Relaxed structures from a DFT study of interstitial O in a stack of monoclinic HfO2(001) between Ti3AlC(001) electrodes

They can include metastable forms and reference structures, such as a clean host or a free molecule. Learned potentials proposed many of the starting structures, and made any amorphous part.

A periodic cell (Al24C16Hf60O121Ti56, net moment 0.4 μB), relaxed in r2SCAN:
277
Lattice="11.465 0 0 0.1213 11.555 0 -0.1703 -0.0264 27.0617" pbc="T T T"
Ti 5.655 3.163 0
Ti 2.623 6.117 0.016
Al 8.445 8.828 0.004
Al 11.018 0.111 0.168
Al 8.342 3.143 0.222
Al 5.475 5.833 0.224
Al 2.655 8.799 0.234
Ti 3.951 1.625 1.84
Ti 6.948 10.245 1.779
Ti 1.125 1.612 1.892
Ti 1.176 4.445 1.905
Ti 9.77 7.358 1.915
C 8.261 0.14 1.982
C 2.519 0.152 1.953
Ti 6.787 1.54 2.01
Ti 3.983 4.444 2.038
Ti 6.957 7.403 1.978
C 5.49 8.805 1.992
C 11.229 8.797 2.021
Ti 9.77 10.216 1.988
Ti 4.136 10.313 2.006
Ti 9.688 1.611 2.124
C 5.43 3.03 2.097
C 11.159 3.031 2.091
Ti 9.805 4.537 2.134
C 2.595 5.913 2.099
C 8.331 5.92 2.081
Ti 1.11 7.289 2.05
Ti 4.051 7.35 2.14
Ti 1.212 10.244 2.084
Ti 6.89 4.478 2.233
Ti 8.152 0.048 4.085
Al 5.385 0.139 4.119
Al 11.124 0.151 4.091
Ti 2.597 0.253 4.07
Al 2.562 3.023 4.139
Ti 11.125 8.71 4.12
Al 2.626 8.795 4.113
Al 8.347 8.799 4.119
Ti 5.59 8.894 4.097
Ti 5.33 2.929 4.182
Al 8.291 3.015 4.17
Ti 11.277 3.09 4.169
Ti 2.504 5.805 4.183
Al 5.457 5.922 4.177
Al 11.188 5.914 4.189
Ti 8.392 6.017 4.214
Ti 1.185 10.242 6.043
Ti 9.705 1.562 6.125
C 2.516 0.134 6.165
C 8.253 0.126 6.173
Ti 6.892 4.449 6.198
Ti 4.028 7.364 6.155
C 5.48 8.802 6.177
C 11.204 8.797 6.224
Ti 9.756 10.209 6.168
Ti 4.111 10.299 6.204
Ti 6.771 1.495 6.288
Ti 1.138 1.613 6.276
C 5.434 3.009 6.283
C 11.143 3.018 6.259
Ti 3.972 4.437 6.283
Ti 9.783 4.516 6.279
C 2.585 5.917 6.291
Ti 1.106 7.306 6.294
Ti 6.941 7.394 6.296
Ti 3.96 1.574 6.392
C 8.309 5.919 6.385
Ti 9.742 7.381 6.424
Ti 6.934 10.229 6.371
Ti 1.15 4.45 6.462
Al 2.607 8.899 8.031
Al 11.07 0.057 8.068
Al 8.32 2.945 8.072
Al 5.447 5.886 8.114
Ti 2.295 0.006 8.268
Ti 8.319 0.203 8.288
Al 2.622 3.078 8.295
Al 11.135 5.883 8.274
Ti 5.42 8.63 8.26
Ti 11.36 8.986 8.348
Al 5.333 0.083 8.352
Ti 11.135 2.764 8.383
Ti 5.381 3.218 8.361
Ti 2.696 6.174 8.438
Al 8.444 8.965 8.425
Ti 8.329 5.542 8.551
O 3.582 3.219 9.918
O 10.298 5.851 9.947
O 2.456 0.731 10.017
O 5.758 8.277 10.133
O 8.027 0.914 10.156
O 0.237 2.373 10.348
O 11.282 8.596 10.266
O 5.27 11.482 10.3
O 7.578 4.811 10.533
O 2.573 6.729 10.46
Hf 6.401 6.421 10.882
Hf 1.808 8.531 10.88
Hf 4.034 1.553 11.019
Hf 10.918 4.118 10.96
Hf 7.759 2.82 11.113
Hf 8.821 10.911 11.095
Hf 0.832 0.632 11.239
Hf 3.183 4.934 11.214
Hf 10.127 7.364 11.349
Hf 5.418 9.771 11.377
O 5.809 2.506 11.489
O 8.109 7.246 11.628
O 10.38 0.097 11.727
O 1.205 4.688 11.697
O 3.477 9.407 11.673
O 5.077 5.364 12.087
O 9.607 3.085 12.163
O 7.331 10.039 12.238
O 2.723 0.755 12.436
O 0.548 7.598 12.405
O 3.519 3.159 12.547
O 1.224 10.164 12.472
O 10.376 5.583 12.578
O 5.821 7.843 12.637
O 8.086 0.906 12.652
O 9.691 8.756 12.894
O 0.461 1.643 13.05
O 7.372 3.822 13.067
O 2.85 6.038 13.134
O 5.084 10.819 13.173
Hf 5.398 3.534 13.44
Hf 9.943 1.222 13.523
Hf 0.849 5.818 13.548
Hf 7.695 8.18 13.487
Hf 3.058 10.45 13.526
Hf 9.066 4.536 13.892
Hf 4.518 6.838 13.914
Hf 11.457 9.164 13.894
Hf 6.878 11.499 13.937
Hf 2.214 2.214 13.976
O 5.775 1.716 14.243
O 1.263 3.99 14.327
O 8.196 6.374 14.264
O 3.546 8.606 14.278
O 10.553 10.99 14.331
O 5.44 5.142 14.826
O 9.982 2.861 14.86
O 0.889 7.452 14.939
O 7.772 9.791 14.866
O 3.08 0.498 14.97
O 8.451 0.788 15.2
O 3.873 3.099 15.168
O 10.794 5.405 15.176
O 6.238 7.727 15.186
O 1.632 10.022 15.16
O 8.056 4.249 15.727
O 10.339 8.807 15.673
O 1.127 1.893 15.781
O 3.551 6.558 15.809
O 5.892 11.207 15.805
Hf 4.756 1.409 16.135
Hf 0.202 3.717 16.139
Hf 7.114 6.045 16.121
Hf 2.55 8.324 16.145
Hf 9.457 10.645 16.122
Hf 8.511 2.428 16.54
Hf 3.946 4.71 16.548
Hf 6.289 9.352 16.55
Hf 1.61 0.085 16.584
Hf 10.858 7.031 16.55
O 6.499 2.162 16.882
O 1.938 4.451 16.903
O 8.845 6.712 16.937
O 4.276 9.106 16.887
O 11.189 11.308 16.944
O 3.511 0.38 17.549
O 10.4 2.682 17.502
O 5.846 5.012 17.502
O 1.287 7.301 17.534
O 8.187 9.623 17.507
O 8.797 0.539 17.783
O 4.224 2.836 17.769
O 11.136 5.154 17.806
O 6.575 7.47 17.787
O 2.017 9.762 17.818
O 1.235 1.075 18.417
O 8.137 3.456 18.37
O 3.583 5.661 18.435
O 10.482 8.071 18.37
O 5.916 10.315 18.413
Hf 6.127 3.136 18.732
Hf 10.685 0.8 18.753
Hf 1.569 5.419 18.772
Hf 8.468 7.746 18.763
Hf 3.912 10.059 18.778
Hf 2.977 1.805 19.186
Hf 9.864 4.138 19.186
Hf 5.311 6.448 19.181
Hf 0.751 8.726 19.196
Hf 7.654 11.062 19.162
O 6.592 1.319 19.515
O 1.966 3.565 19.518
O 4.307 8.211 19.516
O 8.985 5.97 19.635
O 11.293 10.54 19.583
O 10.751 2.439 20.102
O 1.627 7.044 20.133
O 8.536 9.375 20.13
O 3.859 0.118 20.15
O 6.231 4.749 20.16
O 4.655 2.72 20.348
O 9.215 0.372 20.39
O 6.976 7.322 20.384
O 0.09 4.987 20.456
O 2.42 9.625 20.508
O 8.782 3.803 20.988
O 4.318 6.162 21.046
O 11.123 8.393 21.028
O 6.599 10.782 20.978
O 1.943 1.488 21.07
Hf 5.51 0.997 21.335
Hf 0.98 3.274 21.382
Hf 7.873 5.619 21.429
Hf 3.339 7.928 21.417
Hf 10.246 10.237 21.376
Hf 9.253 1.996 21.76
Hf 4.807 4.317 21.798
Hf 0.163 6.603 21.834
Hf 7.016 8.962 21.776
Hf 2.451 11.235 21.904
O 2.771 3.959 22.14
O 7.268 1.591 22.229
O 5.018 8.721 22.187
O 0.483 10.889 22.289
O 9.64 6.049 22.418
O 11.109 2.3 22.661
O 2.035 6.913 22.684
O 8.962 9.198 22.723
O 4.219 0.043 22.773
O 6.646 4.608 22.846
O 5 2.446 22.884
O 7.319 7.178 22.931
O 9.576 0.122 22.987
O 0.514 4.728 23.101
O 2.807 9.389 23.257
O 8.826 3.073 23.6
O 6.671 10.081 23.598
O 4.395 5.354 23.653
O 11.219 7.607 23.68
O 1.915 0.716 23.821
Hf 2.446 4.993 23.94
Hf 9.198 7.42 23.985
Hf 6.898 2.546 24.071
Hf 4.72 9.813 24.096
Hf -0.081 0.369 24.17
Hf 10.51 3.809 24.239
Hf 3.698 1.63 24.316
Hf 8.466 10.696 24.309
Hf 6.078 6.214 24.449
Hf 1.473 8.34 24.47
O 7.375 0.788 24.94
O 5.323 8.028 24.881
O 2.601 3.282 25.018
O 0.444 10.034 24.965
O 8.08 6.126 25.055
O 11.231 2.275 25.182
O 2.184 6.499 25.19
O 5.273 2.493 25.298
O 8.868 8.933 25.329
O 4.29 11.504 25.406
O 9.8 0.038 25.625
Ti 8.16 0.481 26.938
Al 2.438 3.085 26.946
Ti 5.213 8.528 26.91
Ti 2.54 11.389 26.926
Al 5.177 0.074 27.024
Ti 10.915 2.987 27.037
Ti 8.041 5.742 26.989
Al 10.943 5.791 26.962
Ti 11.216 8.881 26.964

A periodic cell (Al24C16Hf60O121Ti56, net moment 0.1 μB), relaxed in r2SCAN:
277
Lattice="11.465 0 0 0.1213 11.555 0 -0.1703 -0.0264 27.0617" pbc="T T T"
Al 11.177 5.867 0.034
Ti 2.676 6.114 0.031
Al 8.467 8.844 0.006
Al 11.097 0.126 0.096
Al 8.362 3.123 0.227
Al 5.559 5.821 0.205
Al 2.729 8.805 0.217
Ti 1.159 1.614 1.849
Ti 3.996 1.621 1.843
Ti 6.993 10.238 1.816
Ti 1.224 4.444 1.914
Ti 9.804 7.374 1.932
Ti 9.834 10.237 1.946
C 8.3 0.141 1.989
C 2.561 0.158 1.963
Ti 6.836 1.542 2.014
Ti 4.034 4.444 2.026
Ti 7 7.394 1.973
C 5.537 8.802 1.989
Ti 4.175 10.305 2.01
Ti 9.748 1.601 2.089
C 5.475 3.027 2.092
C 11.199 3.034 2.054
C 2.646 5.912 2.106
C 8.375 5.921 2.057
Ti 1.18 7.308 2.085
Ti 4.109 7.343 2.139
C 11.27 8.802 2.055
Ti 1.254 10.25 2.061
Ti 6.932 4.478 2.216
Ti 9.827 4.521 2.158
Al 5.429 0.136 4.12
Ti 8.215 0.051 4.091
Al 11.165 0.15 4.089
Ti 2.626 0.255 4.071
Al 2.602 3.021 4.134
Ti 11.319 3.071 4.15
Ti 11.165 8.732 4.132
Al 2.671 8.803 4.116
Al 8.389 8.806 4.119
Ti 5.632 8.882 4.101
Ti 5.368 2.934 4.177
Al 8.328 3.01 4.164
Ti 2.558 5.8 4.186
Al 5.5 5.917 4.177
Al 11.23 5.916 4.186
Ti 8.42 6.02 4.204
Ti 9.742 1.562 6.131
Ti 1.22 10.248 6.052
C 2.554 0.136 6.166
C 8.29 0.126 6.18
C 11.18 3.019 6.245
Ti 6.928 4.45 6.202
Ti 4.068 7.362 6.159
C 5.519 8.803 6.181
C 11.242 8.799 6.231
Ti 9.789 10.206 6.188
Ti 4.146 10.296 6.206
Ti 6.812 1.5 6.292
Ti 1.176 1.615 6.277
C 5.471 3.01 6.277
Ti 4.006 4.433 6.287
Ti 9.818 4.514 6.264
C 2.622 5.918 6.293
Ti 1.146 7.31 6.286
Ti 6.983 7.398 6.301
Ti 4 1.571 6.393
C 8.347 5.92 6.376
Ti 9.781 7.38 6.417
Ti 6.969 10.232 6.382
Ti 1.184 4.452 6.451
Al 2.643 8.896 8.038
Al 11.102 0.062 8.075
Al 8.361 2.956 8.078
Al 5.479 5.889 8.107
Ti 2.324 0.005 8.269
Ti 8.343 0.214 8.299
Al 2.655 3.077 8.292
Al 11.163 5.88 8.271
Ti 5.457 8.627 8.266
Ti 11.401 8.986 8.349
Al 5.358 0.084 8.358
Ti 11.168 2.776 8.375
Ti 5.426 3.219 8.355
Ti 2.726 6.171 8.439
Al 8.479 8.956 8.446
Ti 8.366 5.566 8.544
O 3.573 3.219 9.931
O 10.283 5.857 9.934
O 2.457 0.724 10.021
O 5.769 8.275 10.142
O 8.021 0.891 10.165
O 0.241 2.383 10.347
O 11.294 8.593 10.259
O 5.268 11.483 10.302
O 7.563 4.794 10.522
O 2.581 6.725 10.462
Hf 6.394 6.408 10.885
Hf 1.806 8.52 10.889
Hf 4.026 1.551 11.026
Hf 10.898 4.123 10.953
Hf 7.749 2.801 11.112
Hf 8.819 10.883 11.103
Hf 0.821 0.639 11.231
Hf 3.165 4.927 11.223
Hf 10.108 7.377 11.335
Hf 5.404 9.771 11.378
O 5.799 2.499 11.501
O 8.095 7.222 11.648
O 10.372 0.096 11.726
O 1.184 4.696 11.696
O 3.465 9.406 11.679
O 5.061 5.36 12.086
O 9.593 3.081 12.153
O 7.311 10.037 12.241
O 2.708 0.756 12.438
O 0.526 7.598 12.406
O 1.213 10.16 12.479
O 3.504 3.159 12.554
O 10.354 5.586 12.57
O 5.804 7.84 12.644
O 8.072 0.904 12.655
O 9.672 8.781 12.871
O 0.446 1.647 13.044
O 7.357 3.824 13.062
O 2.83 6.039 13.139
O 5.066 10.823 13.172
Hf 5.385 3.534 13.443
Hf 9.93 1.223 13.518
Hf 0.826 5.82 13.547
Hf 7.676 8.18 13.489
Hf 3.041 10.45 13.532
Hf 9.046 4.543 13.885
Hf 4.497 6.84 13.918
Hf 11.437 9.167 13.893
Hf 6.86 11.501 13.936
Hf 2.194 2.213 13.976
O 5.757 1.718 14.249
O 1.241 3.99 14.325
O 8.183 6.382 14.277
O 3.525 8.607 14.286
O 10.539 10.995 14.338
O 9.957 2.867 14.847
O 5.417 5.143 14.827
O 0.866 7.456 14.941
O 7.749 9.792 14.867
O 3.056 0.498 14.973
O 8.43 0.788 15.197
O 3.85 3.098 15.173
O 10.773 5.411 15.174
O 6.216 7.727 15.193
O 1.61 10.02 15.171
O 8.029 4.252 15.718
O 10.306 8.804 15.666
O 1.096 1.888 15.777
O 3.527 6.558 15.815
O 5.867 11.206 15.806
Hf 4.729 1.407 16.137
Hf 0.177 3.718 16.131
Hf 7.094 6.047 16.126
Hf 9.43 10.645 16.121
Hf 2.524 8.322 16.154
Hf 8.48 2.431 16.526
Hf 3.921 4.708 16.548
Hf 1.582 0.084 16.588
Hf 10.834 7.037 16.553
Hf 6.26 9.354 16.551
O 6.469 2.162 16.883
O 1.912 4.448 16.905
O 4.249 9.107 16.896
O 8.822 6.712 16.952
O 11.162 11.291 16.96
O 10.364 2.685 17.479
O 5.815 5.017 17.501
O 1.257 7.302 17.541
O 8.16 9.626 17.51
O 3.479 0.377 17.55
O 8.766 0.542 17.777
O 4.195 2.832 17.776
O 11.111 5.158 17.799
O 6.548 7.474 17.796
O 1.99 9.759 17.841
O 8.1 3.473 18.348
O 1.203 1.081 18.417
O 3.555 5.659 18.441
O 10.457 8.092 18.38
O 5.889 10.313 18.416
Hf 10.653 0.804 18.748
Hf 6.095 3.135 18.731
Hf 1.543 5.414 18.77
Hf 8.44 7.766 18.769
Hf 3.887 10.063 18.788
Hf 2.946 1.797 19.192
Hf 9.823 4.151 19.157
Hf 5.278 6.454 19.181
Hf 0.72 8.731 19.221
Hf 7.624 11.07 19.164
O 6.555 1.323 19.519
O 1.933 3.554 19.52
O 4.267 8.213 19.531
O 8.972 5.999 19.648
O 11.294 10.561 19.629
O 3.841 0.118 20.144
O 10.701 2.468 20.056
O 1.599 7.043 20.137
O 8.504 9.387 20.14
O 6.192 4.755 20.156
O 9.188 0.382 20.371
O 4.617 2.724 20.355
O 0.061 4.979 20.443
O 6.942 7.333 20.395
O 2.384 9.63 20.552
O 8.715 3.813 20.941
O 6.561 10.79 20.981
O 1.915 1.465 21.092
O 4.289 6.162 21.055
O 11.101 8.394 21.084
Hf 5.45 0.994 21.339
Hf 0.925 3.261 21.369
Hf 7.836 5.625 21.405
Hf 3.311 7.922 21.431
Hf 10.237 10.276 21.408
Hf 9.182 2.017 21.721
Hf 4.762 4.316 21.798
Hf 0.141 6.561 21.823
Hf 6.989 8.984 21.785
Hf 2.368 11.212 21.961
O 2.719 3.963 22.122
O 7.208 1.629 22.205
O 4.994 8.719 22.198
O 9.607 5.944 22.44
O 0.427 10.883 22.416
O 11.085 2.167 22.52
O 2.014 6.872 22.683
O 8.956 9.22 22.719
O 4.143 0.039 22.795
O 6.608 4.615 22.832
O 4.948 2.448 22.893
O 7.32 7.178 22.95
O 9.483 0.185 22.957
O 0.421 4.674 23.127
O 2.767 9.358 23.299
O 8.813 3.099 23.572
O 6.648 10.122 23.592
O 4.363 5.341 23.684
O 11.199 7.351 23.727
O 1.837 0.714 23.932
Hf 2.378 4.913 23.932
Hf 9.195 7.488 23.941
Hf 11.26 0.841 24.069
Hf 6.877 2.558 24.055
Hf 4.716 9.77 24.12
Hf 3.69 1.593 24.34
Hf 10.126 4.358 24.322
Hf 8.451 10.716 24.34
Hf 6.095 6.14 24.416
Hf 1.502 8.218 24.487
O 7.421 0.835 24.933
O 8.392 5.869 24.899
O 5.339 7.972 24.858
O 11.062 2.7 25.039
O 2.605 3.247 25.029
O 2.098 6.388 25.21
O 0.15 9.424 25.211
O 5.274 2.445 25.304
O 8.641 8.86 25.286
O 4.305 11.476 25.425
O 9.964 0.119 25.522
Ti 8.209 0.416 26.918
Ti 8.154 5.69 26.943
Ti 5.271 8.516 26.894
Ti 2.619 11.436 26.935
Al 5.233 0.046 27.034
Al 2.462 3.076 26.953
Ti 10.905 3.092 26.977
Ti 11.264 8.864 27.005
Ti 5.512 3.123 27.055

A periodic cell (Al24C16Hf60O121Ti56), relaxed in r2SCAN:
277
Lattice="11.465 0 0 0.1213 11.555 0 -0.1703 -0.0264 27.0617" pbc="T T T"
Al 11.177 5.867 0.033
Ti 2.674 6.114 0.032
Al 8.466 8.843 0.006
Al 11.095 0.124 0.096
Al 8.361 3.122 0.226
Al 5.557 5.82 0.204
Al 2.728 8.803 0.221
Ti 1.157 1.613 1.849
Ti 3.994 1.621 1.843
Ti 6.992 10.236 1.816
Ti 1.223 4.442 1.914
Ti 9.802 7.374 1.932
Ti 9.832 10.236 1.946
C 8.299 0.14 1.99
C 2.56 0.157 1.964
Ti 6.833 1.54 2.014
Ti 4.032 4.443 2.026
Ti 6.998 7.393 1.972
C 5.535 8.801 1.989
Ti 4.174 10.304 2.011
Ti 9.746 1.6 2.089
C 5.473 3.026 2.092
C 11.198 3.033 2.055
C 2.645 5.911 2.106
C 8.374 5.921 2.057
Ti 1.178 7.306 2.086
Ti 4.108 7.341 2.14
C 11.269 8.801 2.055
Ti 1.252 10.249 2.062
Ti 6.93 4.477 2.216
Ti 9.826 4.521 2.158
Ti 8.213 0.05 4.09
Al 5.428 0.135 4.12
Al 11.163 0.149 4.089
Ti 2.624 0.255 4.071
Al 2.6 3.02 4.134
Ti 11.163 8.731 4.132
Al 2.669 8.802 4.117
Al 8.388 8.805 4.12
Ti 5.631 8.881 4.101
Ti 5.367 2.933 4.177
Al 8.326 3.009 4.164
Ti 11.318 3.069 4.15
Ti 2.557 5.798 4.186
Al 5.498 5.915 4.178
Al 11.229 5.914 4.187
Ti 8.418 6.02 4.204
Ti 9.741 1.561 6.131
Ti 1.218 10.246 6.052
C 2.552 0.135 6.166
C 8.288 0.125 6.179
C 11.179 3.018 6.245
Ti 6.927 4.449 6.202
Ti 4.067 7.361 6.159
C 5.517 8.802 6.181
C 11.24 8.798 6.232
Ti 9.787 10.206 6.187
Ti 4.144 10.295 6.205
Ti 6.81 1.498 6.292
Ti 1.174 1.614 6.278
C 5.469 3.009 6.276
Ti 4.005 4.432 6.287
Ti 9.817 4.513 6.264
C 2.62 5.917 6.293
Ti 1.145 7.309 6.287
Ti 6.981 7.396 6.301
Ti 3.998 1.571 6.393
C 8.345 5.919 6.377
Ti 9.779 7.379 6.417
Ti 6.968 10.231 6.38
Ti 1.183 4.451 6.451
Al 2.642 8.895 8.038
Al 11.101 0.061 8.075
Al 8.359 2.954 8.078
Al 5.477 5.888 8.109
Ti 2.323 0.004 8.269
Ti 8.342 0.211 8.297
Al 2.653 3.077 8.293
Al 11.162 5.879 8.271
Ti 5.456 8.626 8.265
Ti 11.398 8.985 8.349
Al 5.357 0.084 8.358
Ti 11.166 2.775 8.375
Ti 5.425 3.216 8.354
Ti 2.725 6.171 8.44
Al 8.477 8.956 8.443
Ti 8.364 5.561 8.545
O 3.57 3.218 9.932
O 10.284 5.856 9.935
O 2.457 0.723 10.021
O 5.768 8.276 10.142
O 8.022 0.894 10.163
O 0.24 2.382 10.347
O 11.292 8.592 10.26
O 5.268 11.483 10.302
O 7.566 4.797 10.524
O 2.58 6.725 10.463
Hf 6.394 6.409 10.885
Hf 1.805 8.521 10.888
Hf 4.026 1.551 11.025
Hf 10.9 4.122 10.953
Hf 7.749 2.805 11.111
Hf 8.818 10.888 11.104
Hf 0.822 0.638 11.232
Hf 3.166 4.927 11.223
Hf 10.109 7.375 11.337
Hf 5.404 9.771 11.378
O 5.799 2.5 11.5
O 8.095 7.226 11.646
O 10.372 0.096 11.727
O 1.185 4.695 11.697
O 3.466 9.406 11.68
O 5.061 5.361 12.087
O 9.593 3.082 12.154
O 7.311 10.038 12.242
O 2.708 0.756 12.439
O 0.527 7.599 12.407
O 1.213 10.161 12.48
O 3.504 3.159 12.555
O 10.355 5.586 12.571
O 5.805 7.841 12.645
O 8.072 0.904 12.654
O 9.673 8.78 12.873
O 0.446 1.647 13.045
O 7.357 3.825 13.062
O 2.831 6.04 13.139
O 5.066 10.824 13.172
Hf 5.385 3.535 13.443
Hf 9.93 1.223 13.518
Hf 0.827 5.82 13.547
Hf 7.677 8.181 13.488
Hf 3.042 10.45 13.532
Hf 9.046 4.543 13.886
Hf 4.498 6.84 13.918
Hf 11.438 9.167 13.893
Hf 6.86 11.501 13.936
Hf 2.194 2.213 13.976
O 5.758 1.718 14.25
O 1.242 3.991 14.326
O 8.183 6.382 14.277
O 3.527 8.608 14.287
O 10.54 10.996 14.338
O 9.958 2.867 14.848
O 5.418 5.143 14.828
O 0.867 7.456 14.942
O 7.75 9.793 14.868
O 3.056 0.499 14.973
O 8.43 0.788 15.197
O 3.851 3.099 15.174
O 10.774 5.411 15.175
O 6.217 7.727 15.194
O 1.611 10.02 15.171
O 8.029 4.252 15.718
O 10.306 8.804 15.666
O 1.096 1.888 15.777
O 3.527 6.558 15.815
O 5.866 11.206 15.805
Hf 4.729 1.407 16.137
Hf 0.178 3.718 16.131
Hf 7.094 6.047 16.126
Hf 9.431 10.646 16.121
Hf 2.525 8.322 16.155
Hf 8.48 2.431 16.527
Hf 3.922 4.709 16.548
Hf 1.583 0.084 16.588
Hf 10.835 7.037 16.554
Hf 6.261 9.354 16.552
O 6.47 2.161 16.884
O 1.913 4.448 16.906
O 4.25 9.106 16.897
O 8.823 6.712 16.952
O 11.163 11.292 16.96
O 10.364 2.685 17.48
O 5.816 5.017 17.502
O 1.258 7.302 17.541
O 8.16 9.626 17.51
O 3.48 0.377 17.551
O 8.766 0.542 17.777
O 4.196 2.832 17.776
O 11.111 5.158 17.799
O 6.549 7.474 17.797
O 1.991 9.76 17.841
O 8.101 3.474 18.348
O 1.204 1.081 18.417
O 3.556 5.659 18.441
O 10.458 8.092 18.38
O 5.89 10.314 18.416
Hf 10.654 0.804 18.748
Hf 6.096 3.136 18.732
Hf 1.544 5.414 18.771
Hf 8.441 7.766 18.77
Hf 3.888 10.062 18.788
Hf 2.947 1.797 19.192
Hf 9.824 4.151 19.158
Hf 5.28 6.454 19.181
Hf 0.721 8.731 19.221
Hf 7.625 11.07 19.164
O 6.557 1.323 19.52
O 1.934 3.555 19.521
O 4.269 8.213 19.531
O 8.973 5.998 19.647
O 11.295 10.561 19.628
O 3.841 0.119 20.144
O 10.702 2.469 20.057
O 1.6 7.043 20.137
O 8.505 9.387 20.139
O 6.193 4.755 20.157
O 9.189 0.382 20.371
O 4.618 2.724 20.355
O 0.062 4.979 20.444
O 6.944 7.333 20.396
O 2.385 9.63 20.551
O 8.716 3.813 20.942
O 6.562 10.79 20.981
O 1.915 1.466 21.091
O 4.29 6.161 21.055
O 11.102 8.394 21.081
Hf 5.451 0.994 21.339
Hf 0.925 3.261 21.37
Hf 7.838 5.624 21.407
Hf 3.312 7.923 21.431
Hf 10.238 10.276 21.407
Hf 9.183 2.016 21.722
Hf 4.763 4.316 21.799
Hf 0.143 6.563 21.825
Hf 6.99 8.984 21.785
Hf 2.37 11.213 21.96
O 2.719 3.963 22.123
O 7.209 1.627 22.206
O 4.995 8.719 22.198
O 9.61 5.946 22.439
O 0.428 10.883 22.414
O 11.086 2.167 22.521
O 2.016 6.872 22.684
O 8.956 9.22 22.718
O 4.144 0.039 22.794
O 6.608 4.616 22.832
O 4.949 2.447 22.893
O 9.484 0.185 22.957
O 7.321 7.178 22.952
O 0.42 4.676 23.131
O 2.769 9.358 23.298
O 8.811 3.098 23.572
O 6.65 10.12 23.592
O 4.363 5.34 23.686
O 11.201 7.367 23.723
O 1.837 0.714 23.928
Hf 2.378 4.913 23.934
Hf 9.196 7.487 23.941
Hf 11.261 0.839 24.069
Hf 6.876 2.557 24.057
Hf 4.718 9.771 24.12
Hf 3.689 1.592 24.339
Hf 10.125 4.355 24.325
Hf 8.453 10.716 24.34
Hf 6.095 6.139 24.417
Hf 1.505 8.221 24.487
O 7.419 0.833 24.933
O 8.399 5.864 24.898
O 5.339 7.971 24.858
O 11.062 2.697 25.041
O 2.604 3.246 25.03
O 2.098 6.389 25.21
O 0.162 9.437 25.214
O 5.272 2.443 25.305
O 8.651 8.861 25.288
O 4.303 11.475 25.424
O 9.962 0.119 25.522
Ti 8.206 0.415 26.918
Ti 8.152 5.69 26.943
Ti 5.269 8.515 26.894
Ti 2.615 11.43 26.936
Al 5.229 0.045 27.034
Al 2.461 3.076 26.953
Ti 10.904 3.091 26.977
Ti 11.264 8.866 27.005
Ti 5.51 3.122 27.056
